Relaxed structures: Ag2CdSiS4

In Ag2CdSiS4, a fraction x of the Si atoms was replaced by Ge. Every composition used one cell of 16 atoms with 2 of these sites, and the atoms and the lattice relaxed.

Ag2CdSiS4 (Pmn21), relaxed in PBEsol (VASP):
{"group": "Pmn2_1", "cell": {"a": 7.623, "b": 6.906, "c": 6.541}, "sites": [["Ag", "4b", 0.2419, 0.8241, 0.9995], ["Cd", "2a", 0, 0.6388, 0.5192], ["S", "2a", 0, 0.3145, 0.6914], ["S", "2a", 0, 0.6129, 0.1315], ["S", "4b", 0.2272, 0.1686, 0.1235], ["Si", "2a", 0, 0.3233, 0.0178]]}

Ag2CdSiS4 (Pmn21), relaxed in LDA (SIESTA):
{"group": "Pmn2_1", "cell": {"a": 7.547, "b": 6.867, "c": 6.489}, "sites": [["Ag", "4b", 0.24, 0.821, 0.9982], ["Cd", "2a", 0, 0.6393, 0.523], ["S", "2a", 0, 0.3137, 0.6881], ["S", "2a", 0, 0.6125, 0.1356], ["S", "4b", 0.2296, 0.1647, 0.1227], ["Si", "2a", 0, 0.3222, 0.0176]]}

Ag4Cd2SiGeS8 (Pm), relaxed in PBEsol (VASP):
{"group": "Pm", "cell": {"a": 6.563, "b": 7.693, "c": 6.935, "beta": 90.14}, "sites": [["Ag", "2c", 0.5012, 0.2619, 0.8255], ["Ag", "2c", 0.9994, 0.2477, 0.1763], ["Cd", "1a", 0.519, 0, 0.3571], ["Cd", "1b", 0.0203, 0.5, 0.6394], ["Ge", "1a", 0.0164, 0, 0.6744], ["S", "1a", 0.1319, 0, 0.3728], ["S", "1a", 0.6765, 0, 0.6867], ["S", "1b", 0.1933, 0.5, 0.3174], ["S", "1b", 0.6339, 0.5, 0.6127], ["S", "2c", 0.1264, 0.2345, 0.8356], ["S", "2c", 0.6239, 0.2745, 0.1701], ["Si", "1b", 0.5191, 0.5, 0.3245]]}

Ag4Cd2SiGeS8 (Pm), relaxed in LDA (SIESTA):
{"group": "Pm", "cell": {"a": 6.516, "b": 7.623, "c": 6.895, "beta": 90.16}, "sites": [["Ag", "2c", 0.5006, 0.2646, 0.8225], ["Ag", "2c", 0.997, 0.247, 0.1793], ["Cd", "1a", 0.5222, 0, 0.3569], ["Cd", "1b", 0.0243, 0.5, 0.6403], ["Ge", "1a", 0.0166, 0, 0.6749], ["S", "1a", 0.1355, 0, 0.3709], ["S", "1a", 0.6724, 0, 0.6878], ["S", "1b", 0.1903, 0.5, 0.3171], ["S", "1b", 0.6386, 0.5, 0.6123], ["S", "2c", 0.1265, 0.2373, 0.8398], ["S", "2c", 0.6226, 0.2721, 0.1666], ["Si", "1b", 0.5188, 0.5, 0.3235]]}

Ag2CdGeS4 (Pmn21), relaxed in r2SCAN (VASP):
{"group": "Pmn2_1", "cell": {"a": 7.793, "b": 7.088, "c": 6.656}, "sites": [["Ag", "4b", 0.2418, 0.8267, 0.001], ["Cd", "2a", 0, 0.6418, 0.5207], ["Ge", "2a", 0, 0.326, 0.017], ["S", "2a", 0, 0.319, 0.6828], ["S", "2a", 0, 0.619, 0.1356], ["S", "4b", 0.2315, 0.1684, 0.124]]}

Ag2CdGeS4 (Pmn21), relaxed in PBEsol (VASP):
{"group": "Pmn2_1", "cell": {"a": 7.765, "b": 6.965, "c": 6.585}, "sites": [["Ag", "4b", 0.2438, 0.825, 0.0011], ["Cd", "2a", 0, 0.6442, 0.5203], ["Ge", "2a", 0, 0.3267, 0.0174], ["S", "2a", 0, 0.3164, 0.6782], ["S", "2a", 0, 0.6268, 0.1343], ["S", "4b", 0.2327, 0.1657, 0.1268]]}

Ag2CdGeS4 (Pmn21), relaxed in LDA (SIESTA):
{"group": "Pmn2_1", "cell": {"a": 7.701, "b": 6.925, "c": 6.544}, "sites": [["Ag", "4b", 0.2424, 0.8226, 0.9995], ["Cd", "2a", 0, 0.6442, 0.5236], ["Ge", "2a", 0, 0.3266, 0.0175], ["S", "2a", 0, 0.3156, 0.6743], ["S", "2a", 0, 0.629, 0.1385], ["S", "4b", 0.2356, 0.1622, 0.1265]]}
